Relaxed structures: F-43m AlP(110) on Fm-3m Rb2S(110)

6 cells of AlP(110) on 3 of Rb2S(110), with [1-11] along [1-1-2]; the film is strained by −0.1% and −0.1% in the plane and +0.1% along its normal. The learned potential PET-MAD placed the film on the substrate, for up to three pairs of terminations. DFT then relaxed up to 6 Å on each side of the interface, with the rest of the substrate held and the rest of the film rigid, and the same atoms of each slab alone.

The interface (60 Al, 60 P, 42 Rb and 21 S atoms), relaxed in r2SCAN+rVV10:
183
Lattice="5.4566 7.7169 0 -10.9133 7.7169 0 0 0 50.4" pbc="T T F"
Rb -8.188 5.889 6.828
Rb -2.732 5.889 6.828
Rb 2.725 5.889 6.828
Rb -8.189 9.541 6.828
Rb -2.733 9.541 6.828
Rb 2.724 9.541 6.828
S -5.465 7.714 7.059
S -0.009 7.714 7.059
S 5.448 7.714 7.059
S -2.735 3.857 9.505
S 2.721 3.857 9.505
S -2.735 11.574 9.505
Rb -0.003 1.948 9.65
Rb -5.461 5.764 9.656
Rb -0.005 5.764 9.656
Rb -5.459 9.665 9.65
Rb -0.003 9.665 9.65
Rb -5.461 13.481 9.656
S 0 0 12.336
Rb -2.728 1.929 12.336
Rb -8.185 5.788 12.336
Rb -2.728 5.788 12.336
Rb 2.728 5.788 12.336
S -5.457 7.717 12.336
S 0 7.717 12.336
Rb -8.185 9.646 12.336
Rb -2.728 9.646 12.336
Rb 0 1.929 15.064
S -2.728 3.858 15.064
S 2.728 3.858 15.064
Rb -5.457 5.788 15.064
Rb 0 5.788 15.064
Rb -5.457 9.646 15.064
Rb 0 9.646 15.064
S -2.728 11.575 15.064
Rb -5.457 13.505 15.064
S 0 0 17.793
Rb -2.728 1.929 17.793
Rb -8.185 5.788 17.793
Rb -2.728 5.788 17.793
Rb 2.728 5.788 17.793
S -5.457 7.717 17.793
S 0 7.717 17.793
Rb -8.185 9.646 17.793
Rb -2.728 9.646 17.793
Rb -0.052 9.878 20.198
Rb 0.056 5.677 20.276
Rb -0.012 1.879 20.501
S -2.68 3.85 20.491
S -2.701 11.819 20.54
Rb -5.314 5.881 20.562
Rb -5.284 9.747 20.713
S -8.235 11.324 20.657
Rb -5.678 13.357 20.729
S -0.074 7.856 22.486
Rb 2.747 9.272 22.948
Rb -8.048 5.951 23.142
Rb -2.564 5.922 23.157
Rb -2.197 10.06 23.513
Rb 1.96 5.715 23.559
Rb -8.244 9.453 23.597
S -4.988 8.434 23.677
S -5.866 14.479 23.823
Al -4.391 7.923 25.808
Al -5.896 13.368 25.784
P -0.117 2.36 25.852
P -5.587 5.881 25.876
P -2.013 7.407 25.947
P -7.418 11.471 25.92
P -3.727 12.44 25.915
P 1.723 8.666 25.951
Al -0.486 8.993 26.549
Al -2.291 2.63 26.604
Al 1.331 3.996 26.619
Al -7.713 6.34 26.588
Al 0.307 1.056 27.847
P 4.459 6.828 27.845
P -4.74 9.324 27.795
Al -6.935 10.153 27.834
Al -5.191 4.879 27.938
Al -1.6 6.274 27.936
Al 2.208 7.493 27.943
P -8.311 8.18 27.905
Al -3.406 11.265 27.897
P -2.901 4.305 28.044
P -1.098 10.671 28.018
P 0.7 5.666 28.054
P -0.126 2.326 29.847
Al -4.3 8.156 29.831
Al -6.055 13.3 29.844
Al -2.404 2.974 29.945
Al 1.222 4.278 29.925
P -5.63 6.194 29.879
Al -7.905 6.857 29.886
P -2.019 7.497 29.916
P 1.681 8.766 29.889
Al -0.612 9.39 29.936
P -7.415 11.347 29.859
P -3.791 12.606 29.857
Al 0.292 1.067 31.824
P -2.889 4.28 31.823
Al -5.164 4.925 31.824
P 0.749 5.566 31.823
Al -1.526 6.211 31.824
P 4.386 6.852 31.823
Al 2.111 7.498 31.824
P -8.346 8.138 31.823
P -4.708 9.425 31.823
Al -6.983 10.07 31.824
P -1.07 10.711 31.823
Al -3.345 11.356 31.824
P -0.161 2.351 33.758
Al -2.436 2.996 33.758
Al 1.202 4.282 33.758
P -5.617 6.209 33.758
Al -7.893 6.854 33.758
P -1.98 7.495 33.758
Al -4.255 8.141 33.758
P 1.658 8.782 33.758
Al -0.617 9.427 33.758
P -7.436 11.354 33.758
P -3.799 12.64 33.758
Al -6.074 13.285 33.758
Al 0.292 1.067 35.693
P -2.889 4.28 35.693
Al -5.164 4.925 35.693
P 0.749 5.566 35.693
Al -1.526 6.211 35.693
P 4.386 6.852 35.693
Al 2.111 7.498 35.693
P -8.346 8.138 35.693
P -4.708 9.425 35.693
Al -6.983 10.07 35.693
P -1.07 10.711 35.693
Al -3.345 11.356 35.693
P -0.161 2.351 37.627
Al -2.436 2.996 37.628
Al 1.202 4.282 37.628
P -5.617 6.209 37.627
Al -7.893 6.854 37.628
P -1.98 7.495 37.627
Al -4.255 8.141 37.628
P 1.658 8.782 37.627
Al -0.617 9.427 37.628
P -7.436 11.354 37.627
P -3.799 12.64 37.627
Al -6.074 13.285 37.628
Al 0.299 1.053 39.536
Al -5.158 4.911 39.536
Al -1.52 6.197 39.536
Al 2.118 7.483 39.536
Al -6.977 10.056 39.536
Al -3.339 11.342 39.536
P -2.881 4.258 39.575
P 0.756 5.545 39.575
P 4.394 6.831 39.575
P -8.338 8.117 39.575
P -4.7 9.403 39.575
P -1.063 10.689 39.575
P -0.163 2.353 41.474
P -5.62 6.211 41.474
P -1.982 7.497 41.474
P 1.656 8.783 41.474
P -7.439 11.355 41.474
P -3.801 12.642 41.474
Al -2.437 2.999 41.57
Al 1.2 4.285 41.57
Al -7.894 6.858 41.57
Al -4.256 8.144 41.57
Al -0.619 9.43 41.57
Al -6.075 13.288 41.57
Al 0.427 0.685 42.985
Al -5.03 4.543 42.985
Al -1.392 5.829 42.985
Al 2.246 7.116 42.985
Al -6.849 9.688 42.985
Al -3.211 10.974 42.985
P -2.844 4.145 43.593
P 0.794 5.431 43.593
P 4.431 6.717 43.593
P -8.301 8.003 43.593
P -4.663 9.29 43.593
P -1.025 10.576 43.593

The strained slab of F-43m AlP(110) alone (60 Al and 60 P atoms), relaxed in r2SCAN+rVV10:
120
Lattice="5.4566 7.7169 0 -10.9133 7.7169 0 0 0 32" pbc="T T F"
P -0.111 2.225 7.115
P -5.567 6.084 7.115
P -1.929 7.369 7.115
P 1.707 8.656 7.115
P -7.386 11.229 7.115
P -3.748 12.515 7.115
Al -2.301 2.632 7.723
Al 1.337 3.919 7.723
Al -7.757 6.491 7.723
Al -4.119 7.778 7.723
Al -0.483 9.064 7.723
Al -5.938 12.922 7.723
Al 0.293 1.085 9.144
Al -5.164 4.944 9.143
Al -1.527 6.23 9.143
Al 2.111 7.516 9.144
Al -6.983 10.088 9.143
Al -3.345 11.374 9.144
P -2.889 4.295 9.242
P 0.749 5.581 9.242
P 4.387 6.867 9.242
P -8.345 8.154 9.242
P -4.708 9.44 9.242
P -1.07 10.726 9.242
P -0.15 2.335 11.143
P -5.606 6.194 11.143
P -1.968 7.479 11.143
P 1.669 8.766 11.143
P -7.425 11.338 11.143
P -3.787 12.624 11.143
Al -2.428 2.993 11.184
Al 1.21 4.279 11.184
Al -7.884 6.851 11.184
Al -4.247 8.138 11.183
Al -0.61 9.423 11.184
Al -6.066 13.282 11.184
Al 0.296 1.075 13.1
P -2.886 4.288 13.1
Al -5.161 4.933 13.1
P 0.752 5.574 13.1
Al -1.523 6.22 13.1
P 4.39 6.861 13.1
Al 2.115 7.506 13.1
P -8.342 8.147 13.1
P -4.705 9.433 13.1
Al -6.98 10.078 13.1
P -1.067 10.719 13.1
Al -3.342 11.364 13.1
P -0.158 2.359 15.034
Al -2.433 3.004 15.035
Al 1.205 4.29 15.035
P -5.614 6.217 15.034
Al -7.889 6.863 15.035
P -1.976 7.504 15.034
Al -4.252 8.149 15.035
P 1.661 8.79 15.034
Al -0.614 9.435 15.035
P -7.433 11.362 15.034
P -3.795 12.648 15.034
Al -6.07 13.293 15.035
Al 0.296 1.075 16.97
P -2.886 4.288 16.969
Al -5.161 4.933 16.97
P 0.752 5.574 16.969
Al -1.523 6.22 16.97
P 4.39 6.861 16.969
Al 2.115 7.506 16.97
P -8.342 8.147 16.969
P -4.705 9.433 16.969
Al -6.98 10.078 16.97
P -1.067 10.719 16.969
Al -3.342 11.364 16.97
P -0.158 2.359 18.904
Al -2.433 3.004 18.904
Al 1.205 4.29 18.904
P -5.614 6.217 18.904
Al -7.889 6.863 18.904
P -1.976 7.504 18.904
Al -4.252 8.149 18.904
P 1.661 8.79 18.904
Al -0.614 9.435 18.904
P -7.433 11.362 18.904
P -3.795 12.648 18.904
Al -6.07 13.293 18.904
Al 0.302 1.061 20.813
Al -5.155 4.919 20.813
Al -1.517 6.206 20.813
Al 2.121 7.492 20.813
Al -6.973 10.064 20.813
Al -3.336 11.35 20.813
P -2.878 4.267 20.851
P 0.76 5.553 20.851
P 4.397 6.839 20.851
P -8.335 8.125 20.851
P -4.697 9.411 20.851
P -1.059 10.697 20.851
P -0.16 2.361 22.75
P -5.617 6.219 22.75
P -1.979 7.505 22.75
P 1.659 8.791 22.75
P -7.435 11.364 22.75
P -3.798 12.65 22.75
Al -2.434 3.007 22.846
Al 1.204 4.293 22.846
Al -7.891 6.866 22.846
Al -4.253 8.152 22.846
Al -0.615 9.438 22.846
Al -6.072 13.297 22.846
Al 0.43 0.693 24.261
Al -5.027 4.551 24.261
Al -1.389 5.838 24.261
Al 2.249 7.124 24.261
Al -6.846 9.696 24.261
Al -3.208 10.982 24.261
P -2.841 4.153 24.869
P 0.797 5.439 24.869
P 4.435 6.726 24.869
P -8.297 8.012 24.869
P -4.66 9.298 24.869
P -1.022 10.584 24.869
